Relaxed structures from a DFT study of CH3C adsorbed on Si-terminated TaSi2(10-12)

They can include metastable forms and reference structures, such as a clean host or a free molecule. Learned potentials proposed many of the starting structures, and made any amorphous part.

A slab (C2H3Si60Ta27), relaxed in rev-vdW-DF2 with the first 45 atoms held:
92
Lattice="14.3049 0 0 -4.6427 10.6756 0 0 0 22.5" pbc="T T F"
Si 10.787 1.638 6
Si 6.519 2.264 6.038
Si -0.298 5.197 6
Si 9.74 5.822 6.038
Si 2.923 8.755 6
Si -1.344 9.381 6.038
Si 13.721 0.529 6.488
Si 2.636 4.087 6.488
Si 5.857 7.646 6.488
Ta 8.317 0.564 6.88
Si 4.068 1.101 6.86
Ta 11.538 4.123 6.88
Si 7.289 4.66 6.86
Ta 0.454 7.681 6.88
Si 10.509 8.218 6.86
Ta 0.257 3.004 7.31
Ta 3.478 6.563 7.31
Ta 6.698 10.121 7.31
Ta 1.67 0.107 7.74
Ta 4.891 3.665 7.74
Ta 8.112 7.224 7.74
Si 9.069 3.049 7.759
Si -2.015 6.607 7.759
Si 1.205 10.166 7.759
Si 12.182 1.921 8.132
Si 1.098 5.48 8.132
Si 4.319 9.038 8.132
Si 6.761 2.045 8.581
Si 2.493 2.671 8.62
Si 9.981 5.604 8.581
Si 5.714 6.229 8.62
Si -1.103 9.162 8.581
Si 8.935 9.788 8.62
Si 9.695 0.936 9.069
Si -1.389 4.494 9.069
Si 1.831 8.053 9.069
Si 0.042 1.508 9.442
Si 3.263 5.067 9.442
Si 6.483 8.625 9.442
Ta 4.291 0.971 9.461
Ta 7.512 4.53 9.461
Ta 10.733 8.088 9.461
Ta 10.536 3.411 9.891
Ta -0.548 6.97 9.891
Ta 2.672 10.528 9.891
Ta 11.948 0.509 10.321
Si 5.051 3.445 10.308
Ta 0.867 4.083 10.3
Si 8.27 7.006 10.314
Ta 4.073 7.632 10.294
Si -2.821 10.556 10.309
Si 8.178 2.321 10.691
Si 11.404 5.877 10.694
Si 0.313 9.437 10.693
Si 12.782 3.076 11.158
Si 1.69 6.635 11.16
Si 9.159 9.571 11.242
Si 4.903 10.18 11.194
Si 2.703 2.46 11.251
Si 5.904 6.032 11.272
Si 5.637 1.364 11.711
Si 8.857 4.921 11.714
Si -2.22 8.476 11.711
Ta 0.294 1.414 12.028
Ta 3.498 4.97 12.029
Ta 6.724 8.541 12.042
Si 10.357 1.961 12.187
Si -0.682 5.506 12.205
Si 2.476 9.04 12.159
Ta 3.323 0.225 12.386
Ta 6.541 3.792 12.38
Ta 9.779 7.334 12.384
Ta 7.892 0.923 12.835
Ta 11.128 4.486 12.842
Ta 0.038 8.038 12.839
Si 1.132 3.91 12.928
Si 12.272 0.518 12.952
Si 4.314 7.507 12.953
Si 4.14 2.668 13.24
Si 7.365 6.22 13.243
Si -3.692 9.785 13.239
Si -1.262 2.959 13.584
Si 8.856 3.326 13.637
Si 1.811 6.354 13.58
Si -2.224 6.881 13.63
Si 1.001 10.434 13.63
Si 4.975 9.867 13.674
C 6.862 9.817 13.914
H 8.438 9.156 15.261
C 7.366 9.414 15.297
H 6.834 8.521 15.668
H 7.235 10.219 16.039

A slab (C2H3Si60Ta27), relaxed in rev-vdW-DF2 with the first 45 atoms held:
92
Lattice="14.3049 0 0 -4.6427 10.6756 0 0 0 22.5" pbc="T T F"
Si 10.787 1.638 6
Si 6.519 2.264 6.038
Si -0.298 5.197 6
Si 9.74 5.822 6.038
Si 2.923 8.755 6
Si -1.344 9.381 6.038
Si 13.721 0.529 6.488
Si 2.636 4.087 6.488
Si 5.857 7.646 6.488
Ta 8.317 0.564 6.88
Si 4.068 1.101 6.86
Ta 11.538 4.123 6.88
Si 7.289 4.66 6.86
Ta 0.454 7.681 6.88
Si 10.509 8.218 6.86
Ta 0.257 3.004 7.31
Ta 3.478 6.563 7.31
Ta 6.698 10.121 7.31
Ta 1.67 0.107 7.74
Ta 4.891 3.665 7.74
Ta 8.112 7.224 7.74
Si 9.069 3.049 7.759
Si -2.015 6.607 7.759
Si 1.205 10.166 7.759
Si 12.182 1.921 8.132
Si 1.098 5.48 8.132
Si 4.319 9.038 8.132
Si 6.761 2.045 8.581
Si 2.493 2.671 8.62
Si 9.981 5.604 8.581
Si 5.714 6.229 8.62
Si -1.103 9.162 8.581
Si 8.935 9.788 8.62
Si 9.695 0.936 9.069
Si -1.389 4.494 9.069
Si 1.831 8.053 9.069
Si 0.042 1.508 9.442
Si 3.263 5.067 9.442
Si 6.483 8.625 9.442
Ta 4.291 0.971 9.461
Ta 7.512 4.53 9.461
Ta 10.733 8.088 9.461
Ta 10.536 3.411 9.891
Ta -0.548 6.97 9.891
Ta 2.672 10.528 9.891
Ta 11.952 0.511 10.3
Si 5.049 3.444 10.338
Ta 0.858 4.064 10.284
Si 8.27 6.997 10.313
Ta 4.09 7.63 10.297
Si -2.82 10.555 10.311
Si 8.188 2.31 10.692
Si 11.397 5.883 10.694
Si 0.316 9.436 10.688
Si 12.778 3.08 11.172
Si 5.953 6.024 11.222
Si 1.705 6.608 11.154
Si 4.914 10.196 11.168
Si 2.712 2.466 11.255
Si 9.145 9.571 11.251
Si 5.653 1.359 11.696
Si 8.869 4.902 11.714
Si -2.213 8.463 11.71
Ta 0.288 1.407 12.026
Ta 6.728 8.53 12.024
Ta 3.537 4.935 12.083
Si 10.398 1.93 12.209
Si -0.676 5.477 12.21
Si 2.538 9.046 12.198
Ta 3.329 0.199 12.387
Ta 9.767 7.341 12.385
Ta 6.504 3.808 12.459
Ta 7.913 0.923 12.837
Ta 11.132 4.474 12.837
Ta 0.059 8.024 12.826
Si 12.205 0.268 12.941
Si 1.115 3.833 12.916
Si 4.311 7.437 12.929
Si 7.417 6.242 13.235
Si -3.719 9.769 13.236
Si 4.066 2.475 13.353
Si 12.76 2.647 13.573
Si 8.863 3.317 13.632
Si 1.744 6.247 13.577
Si -2.21 6.867 13.619
Si 4.919 9.793 13.577
Si 1.02 10.406 13.627
C 4.786 4.112 13.792
C 4.794 4.642 15.217
H 5.136 5.692 15.223
H 3.791 4.616 15.68
H 5.481 4.072 15.864

A slab (C2H3Si60Ta27), relaxed in rev-vdW-DF2 with the first 45 atoms held:
92
Lattice="14.3049 0 0 -4.6427 10.6756 0 0 0 22.5" pbc="T T F"
Si 10.787 1.638 6
Si 6.519 2.264 6.038
Si -0.298 5.197 6
Si 9.74 5.822 6.038
Si 2.923 8.755 6
Si -1.344 9.381 6.038
Si 13.721 0.529 6.488
Si 2.636 4.087 6.488
Si 5.857 7.646 6.488
Ta 8.317 0.564 6.88
Si 4.068 1.101 6.86
Ta 11.538 4.123 6.88
Si 7.289 4.66 6.86
Ta 0.454 7.681 6.88
Si 10.509 8.218 6.86
Ta 0.257 3.004 7.31
Ta 3.478 6.563 7.31
Ta 6.698 10.121 7.31
Ta 1.67 0.107 7.74
Ta 4.891 3.665 7.74
Ta 8.112 7.224 7.74
Si 9.069 3.049 7.759
Si -2.015 6.607 7.759
Si 1.205 10.166 7.759
Si 12.182 1.921 8.132
Si 1.098 5.48 8.132
Si 4.319 9.038 8.132
Si 6.761 2.045 8.581
Si 2.493 2.671 8.62
Si 9.981 5.604 8.581
Si 5.714 6.229 8.62
Si -1.103 9.162 8.581
Si 8.935 9.788 8.62
Si 9.695 0.936 9.069
Si -1.389 4.494 9.069
Si 1.831 8.053 9.069
Si 0.042 1.508 9.442
Si 3.263 5.067 9.442
Si 6.483 8.625 9.442
Ta 4.291 0.971 9.461
Ta 7.512 4.53 9.461
Ta 10.733 8.088 9.461
Ta 10.536 3.411 9.891
Ta -0.548 6.97 9.891
Ta 2.672 10.528 9.891
Ta 11.951 0.516 10.303
Si 5.042 3.445 10.309
Ta 0.867 4.073 10.308
Si 8.269 6.996 10.309
Ta 4.083 7.633 10.307
Si -2.801 10.561 10.32
Si 8.175 2.328 10.692
Si 11.395 5.88 10.693
Si 0.309 9.45 10.73
Si 2.717 2.445 11.236
Si 12.783 3.086 11.176
Si 1.695 6.634 11.189
Si 9.139 9.57 11.236
Si 4.917 10.193 11.161
Si 5.92 6.022 11.26
Si 5.634 1.361 11.723
Si 8.862 4.916 11.714
Si -2.223 8.461 11.678
Ta 0.292 1.409 12.023
Ta 3.513 4.962 12.02
Ta 6.733 8.525 12.024
Si 10.409 1.926 12.202
Si -0.667 5.468 12.217
Si 2.512 9.048 12.169
Ta 6.531 3.792 12.392
Ta 9.763 7.339 12.382
Ta 3.336 0.204 12.49
Ta 7.934 0.929 12.832
Ta 11.128 4.466 12.835
Si 12.217 0.265 12.945
Ta 0.011 8.055 12.884
Si 1.168 3.789 12.955
Si 4.331 7.404 12.95
Si 7.363 6.227 13.245
Si -3.758 9.78 13.225
Si 4.091 2.701 13.266
Si 12.752 2.639 13.578
Si 8.868 3.317 13.615
Si 1.642 6.166 13.603
Si -2.241 6.832 13.599
Si 4.967 9.811 13.563
Si 1.167 10.526 13.745
C -0.424 9.726 14.222
C -0.954 9.79 15.646
H -1.949 9.315 15.694
H 3.58 0.151 16.007
H -0.299 9.249 16.348

A slab (C2H3Si60Ta27), relaxed in rev-vdW-DF2 with the first 45 atoms held:
92
Lattice="14.3049 0 0 -4.6427 10.6756 0 0 0 22.5" pbc="T T F"
Si 10.787 1.638 6
Si 6.519 2.264 6.038
Si -0.298 5.197 6
Si 9.74 5.822 6.038
Si 2.923 8.755 6
Si -1.344 9.381 6.038
Si 13.721 0.529 6.488
Si 2.636 4.087 6.488
Si 5.857 7.646 6.488
Ta 8.317 0.564 6.88
Si 4.068 1.101 6.86
Ta 11.538 4.123 6.88
Si 7.289 4.66 6.86
Ta 0.454 7.681 6.88
Si 10.509 8.218 6.86
Ta 0.257 3.004 7.31
Ta 3.478 6.563 7.31
Ta 6.698 10.121 7.31
Ta 1.67 0.107 7.74
Ta 4.891 3.665 7.74
Ta 8.112 7.224 7.74
Si 9.069 3.049 7.759
Si -2.015 6.607 7.759
Si 1.205 10.166 7.759
Si 12.182 1.921 8.132
Si 1.098 5.48 8.132
Si 4.319 9.038 8.132
Si 6.761 2.045 8.581
Si 2.493 2.671 8.62
Si 9.981 5.604 8.581
Si 5.714 6.229 8.62
Si -1.103 9.162 8.581
Si 8.935 9.788 8.62
Si 9.695 0.936 9.069
Si -1.389 4.494 9.069
Si 1.831 8.053 9.069
Si 0.042 1.508 9.442
Si 3.263 5.067 9.442
Si 6.483 8.625 9.442
Ta 4.291 0.971 9.461
Ta 7.512 4.53 9.461
Ta 10.733 8.088 9.461
Ta 10.536 3.411 9.891
Ta -0.548 6.97 9.891
Ta 2.672 10.528 9.891
Ta 11.947 0.517 10.304
Si 5.039 3.45 10.316
Ta 0.871 4.081 10.328
Si 8.266 6.997 10.313
Ta 4.088 7.64 10.302
Si -2.82 10.557 10.311
Si 8.187 2.324 10.696
Si 11.4 5.882 10.698
Si 0.309 9.441 10.683
Si 12.766 3.081 11.171
Si 1.69 6.62 11.212
Si 4.919 10.207 11.172
Si 2.687 2.447 11.27
Si 5.9 6.007 11.26
Si 9.126 9.564 11.252
Si 5.674 1.326 11.671
Si 8.866 4.923 11.716
Si -2.229 8.479 11.727
Ta 0.266 1.394 12.011
Ta 3.488 4.932 12.049
Ta 6.707 8.515 12.033
Si 10.386 1.929 12.201
Si -0.713 5.524 12.204
Si 2.523 9.086 12.161
Ta 3.326 0.223 12.389
Ta 6.556 3.776 12.387
Ta 9.758 7.347 12.39
Ta 7.91 0.926 12.844
Ta 11.128 4.477 12.84
Ta 0.053 8.058 12.821
Si 12.202 0.275 12.944
Si 4.258 7.443 12.948
Si 0.903 3.797 12.983
Si 4.259 2.624 13.185
Si 7.347 6.217 13.237
Si -3.737 9.783 13.236
Si 12.777 2.651 13.581
Si 8.869 3.325 13.626
Si -2.22 6.889 13.638
Si 4.905 9.793 13.582
Si 0.999 10.447 13.632
Si 1.911 6.472 13.681
C 2.207 4.64 13.992
H 2.776 3.094 15.442
C 2.596 4.182 15.396
H 3.52 4.678 15.734
H 1.802 4.412 16.126
